Relaxed surfaces of Gd3Rh4As4 (Pmmm)

Miller indices refer to the conventional cell with roughly a = 4.0 Å, b = 4.2 Å, c = 12.6 Å. A slab's termination, or an adsorbate's site, needn't be the most stable one. Unless it was free, the lattice is the bulk crystal's, which may come from another functional.

A (001) slab with H added as an adsorbate (As8Gd6HRh8, net moment 42.6 μB), relaxed in RPBE with the first 16 atoms held:
23
Lattice="5.8665 0 0 0.3595 5.8555 0 0 0 26.7426" pbc="T T F"
Gd 0 0 6.89
Gd 3.113 2.928 6.89
As 2.933 0 7.398
As 0.18 2.928 7.398
Rh 4.49 1.464 8.856
Rh 1.736 4.392 8.856
Gd 1.556 1.464 10.254
Gd 4.669 4.392 10.254
As 4.49 1.464 11.254
As 1.736 4.392 11.254
Rh 0 0 12.771
Rh 2.933 0 12.771
Rh 0.18 2.928 12.771
Rh 3.113 2.928 12.771
As 4.49 1.464 14.287
As 1.736 4.392 14.287
Gd 4.656 4.379 15.03
Gd 1.567 1.473 15.288
H 0.102 0.096 16.739
Rh 4.678 1.34 16.723
Rh 1.624 4.587 16.723
As 5.575 3.39 17.699
As 3.726 5.357 17.699

A (001) slab with CH3 added as an adsorbate (As8CGd6H3Rh8, net moment 42.4 μB), relaxed in RPBE with the first 16 atoms held:
26
Lattice="5.8665 0 0 0.3595 5.8555 0 0 0 26.7426" pbc="T T F"
Gd 0 0 6.89
Gd 3.113 2.928 6.89
As 2.933 0 7.398
As 0.18 2.928 7.398
Rh 4.49 1.464 8.856
Rh 1.736 4.392 8.856
Gd 1.556 1.464 10.254
Gd 4.669 4.392 10.254
As 4.49 1.464 11.254
As 1.736 4.392 11.254
Rh 0 0 12.771
Rh 2.933 0 12.771
Rh 0.18 2.928 12.771
Rh 3.113 2.928 12.771
As 4.49 1.464 14.287
As 1.736 4.392 14.287
Gd 4.663 4.398 15.08
Gd 1.55 1.47 15.448
Rh 4.509 1.464 16.689
Rh 1.735 4.378 16.689
As 5.669 3.331 17.67
As 3.775 5.345 17.724
C 3.675 5.447 19.727
H 2.582 0.37 19.967
H 3.346 4.478 20.116
H 4.662 5.717 20.119
